Relaxed structures: Cs2ThI6

In Cs2ThI6, a fraction x of the I atoms was replaced by Br. Every composition used one cell of 9 atoms with 6 of these sites, and the atoms and the lattice relaxed.

Cs2ThI6 (P-3m1), relaxed in r2SCAN:
{"group": "P-3m1", "cell": {"a": 8.566, "c": 7.011}, "sites": [["Cs", "2d", "1/3", "2/3", 0.7603], ["I", "6i", 0.1708, 0.3417, 0.2473], ["Th", "1a", 0, 0, 0]]}

Cs2ThI4Br2 (C2/m), relaxed in r2SCAN:
{"group": "C2/m", "cell": {"a": 14.321, "b": 8.549, "c": 6.934, "beta": 96.59}, "sites": [["Br", "4i", 0.1567, 0, 0.7901], ["Cs", "4i", 0.1575, 0.5, 0.7764], ["I", "8j", 0.0979, 0.2564, 0.2644], ["Th", "2a", 0, 0, 0]]}

Cs2ThI4Br2 (C2/m), relaxed in PBEsol:
{"group": "C2/m", "cell": {"a": 14.024, "b": 8.365, "c": 6.787, "beta": 96.33}, "sites": [["Br", "4i", 0.1586, 0, 0.786], ["Cs", "4i", 0.1574, 0.5, 0.7794], ["I", "8j", 0.0983, 0.2587, 0.2675], ["Th", "2a", 0, 0, 0]]}

Cs2ThI2Br4 (C2/m), relaxed in PBEsol:
{"group": "C2/m", "cell": {"a": 14.29, "b": 7.922, "c": 6.479, "beta": 90.77}, "sites": [["Br", "8j", 0.0768, 0.2566, 0.2479], ["Cs", "4i", 0.1541, 0.5, 0.7506], ["I", "4i", 0.1815, 0, 0.7535], ["Th", "2a", 0, 0, 0]]}

Cs2ThI2Br4 (C2/m), relaxed in r2SCAN+D4:
{"group": "C2/m", "cell": {"a": 14.469, "b": 8.011, "c": 6.535, "beta": 90.94}, "sites": [["Br", "8j", 0.0764, 0.256, 0.2481], ["Cs", "4i", 0.1548, 0.5, 0.7443], ["I", "4i", 0.1813, 0, 0.7559], ["Th", "2a", 0, 0, 0]]}

Cs2ThIBr5 (Cm), relaxed in PBEsol:
{"group": "Cm", "cell": {"a": 13.943, "b": 7.894, "c": 6.431, "beta": 90.72}, "sites": [["Br", "2a", 0.3254, 0.5, 0.2387], ["Br", "4b", 0.0808, 0.2594, 0.248], ["Br", "4b", 0.4174, 0.2451, 0.7537], ["Cs", "2a", 0.163, 0.5, 0.751], ["Cs", "2a", 0.3411, 0, 0.2501], ["I", "2a", 0.1781, 0, 0.748], ["Th", "2a", 0.496, 0.5, 0.0087]]}

Cs2ThBr6 (P-3m1), relaxed in PBEsol:
{"group": "P-3m1", "cell": {"a": 7.859, "c": 6.343}, "sites": [["Br", "6i", 0.172, 0.344, 0.2466], ["Cs", "2d", "1/3", "2/3", 0.7473], ["Th", "1a", 0, 0, 0]]}

Cs2ThBr6 (P-3m1), relaxed in r2SCAN+D4:
{"group": "P-3m1", "cell": {"a": 7.937, "c": 6.387}, "sites": [["Br", "6i", 0.1717, 0.3434, 0.2465], ["Cs", "2d", "1/3", "2/3", 0.7435], ["Th", "1a", 0, 0, 0]]}
